Relaxed structures: MgBr2 on GaS

In the stack, the two sheets are strained by up to about 3% to share a cell.

The stack (Br24Ga26Mg12S26), relaxed in r2SCAN+rVV10:
88
Lattice="13.0676 0 0 -6.5338 11.3169 0 0 0 25.0755" pbc="T T F"
S 7.541 0.29 7.024
S 4.022 1.162 7.021
S 0.502 2.032 7.022
S 10.051 2.902 7.021
S 6.534 3.773 7.023
S 3.014 4.643 7.024
S -0.504 5.514 7.021
S 9.046 6.387 7.024
S 5.529 7.256 7.022
S 2.011 8.127 7.022
S -1.508 8.997 7.021
S -5.026 9.868 7.023
S 4.524 10.737 7.023
Ga 0 0.001 8.081
Ga 9.551 0.871 8.079
Ga 6.033 1.742 8.079
Ga 2.512 2.61 8.078
Ga -1.007 3.484 8.077
Ga 8.544 4.355 8.078
Ga 5.025 5.224 8.078
Ga 1.506 6.094 8.075
Ga -2.011 6.967 8.076
Ga 7.538 7.839 8.079
Ga 4.02 8.705 8.077
Ga 0.503 9.576 8.076
Ga -3.014 10.448 8.078
Ga 0.001 0 10.525
Ga 9.548 0.871 10.521
Ga 6.03 1.744 10.522
Ga 2.517 2.611 10.518
Ga -1.004 3.477 10.516
Ga 8.544 4.35 10.521
Ga 5.032 5.228 10.519
Ga 1.511 6.097 10.509
Ga -2.014 6.962 10.513
Ga 7.538 7.837 10.523
Ga 4.022 8.711 10.519
Ga 0.496 9.581 10.514
Ga -3.019 10.448 10.522
S 7.535 0.29 11.576
S 4.022 1.163 11.58
S 0.511 2.033 11.572
S 10.055 2.899 11.577
S 6.535 3.775 11.58
S 3.018 4.65 11.561
S -0.496 5.511 11.551
S 9.047 6.38 11.573
S 5.526 7.261 11.577
S 2.002 8.133 11.556
S -1.514 8.988 11.564
S -5.027 9.865 11.581
S 4.521 10.741 11.578
Br 2.488 0.171 15.038
Br 9.031 0.168 15.042
Br -0.789 2.055 15.045
Br 5.756 2.052 15.037
Br 9.016 3.95 15.042
Br 5.758 5.82 15.042
Br -4.044 7.722 15.043
Br 5.758 9.598 15.038
Br 2.479 3.935 15.056
Br -0.782 5.835 15.066
Br 2.496 7.704 15.061
Br -0.769 9.609 15.054
Mg 0.319 0.165 16.569
Mg 6.853 0.167 16.57
Mg 3.573 2.057 16.569
Mg 10.106 2.059 16.568
Mg 0.305 3.928 16.573
Mg 6.839 3.929 16.569
Mg -2.951 5.826 16.571
Mg 3.586 5.823 16.572
Mg 0.307 7.717 16.573
Mg 6.839 7.718 16.568
Mg -2.961 9.588 16.57
Mg 3.574 9.588 16.571
Br 4.665 0.171 18.089
Br 11.2 0.169 18.089
Br 1.398 2.055 18.097
Br 7.933 2.057 18.094
Br -1.87 3.941 18.096
Br 4.666 3.941 18.095
Br 1.399 5.827 18.093
Br 7.932 5.83 18.089
Br -1.869 7.718 18.098
Br 4.669 7.716 18.097
Br -5.136 9.601 18.095
Br 1.4 9.602 18.097
